Relaxed structures: Ca2Zn3Ge

Films of Ca2Zn3Ge were cut with (010) or (110) faces. Each has the bulk's composition, and bare surfaces. Indices refer to the conventional cell of the ordered crystal (Pmc21). The in-plane lattice was held at the bulk's, and all atoms relaxed.

The (010) surface of Ca2Zn3Ge (Pmc21), 7.7 Å film, relaxed in r2SCAN:
12
Lattice="7.2055 0 0 0 4.3967 0 0 0 19.9606" pbc="T T F"
Ca 0.133 0 6.571
Ge 2.193 2.198 7.338
Zn 4.689 2.198 7.488
Zn 2.353 0 8.688
Zn 5.076 0 8.731
Ca 0.002 2.198 9.489
Ca 3.605 2.198 10.471
Zn 1.473 0 11.23
Zn 5.956 0 11.272
Zn 1.086 2.198 12.472
Ge 5.796 2.198 12.623
Ca 3.736 0 13.39

The (010) surface of Ca2Zn3Ge (Pmc21), 7.7 Å film, relaxed in PBEsol:
12
Lattice="7.1172 0 0 0 4.3713 0 0 0 19.9606" pbc="T T F"
Ca 0.095 0 6.612
Ge 2.173 2.186 7.341
Zn 4.656 2.186 7.511
Zn 2.328 0 8.69
Zn 5.008 0 8.766
Ca 0.011 2.186 9.49
Ca 3.569 2.186 10.471
Zn 1.449 0 11.195
Zn 5.887 0 11.27
Zn 1.097 2.186 12.45
Ge 5.731 2.186 12.62
Ca 3.654 0 13.348

The (110) surface of Ca2Zn3Ge (Pmc21), 7.6 Å film, relaxed in r2SCAN:
24
Lattice="7.2055 0 0 0 8.9045 0 0 0 19.4091" pbc="T T F"
Zn 1.161 4.218 6.475
Zn 5.937 4.342 6.465
Ge 2.374 8.818 6.711
Zn 4.804 8.874 6.755
Ca 0.082 7.03 7.264
Ca 3.561 2.566 7.545
Ca 3.621 6.238 7.837
Ca 0.066 1.697 7.948
Ge 5.762 4.228 9.084
Zn 1.21 4.495 9.057
Zn 2.44 0.005 9.231
Zn 5.081 8.671 9.239
Zn 6.043 6.552 10.178
Zn 1.478 6.79 10.17
Ge 2.159 2.329 10.325
Zn 4.812 2.062 10.352
Ca 3.669 4.86 11.461
Ca 0.018 0.319 11.572
Ca 7.164 3.991 11.864
Ca 3.685 8.431 12.145
Zn 1.201 6.587 12.655
Ge 5.976 6.643 12.698
Zn 2.334 2.215 12.944
Zn 4.764 2.339 12.934
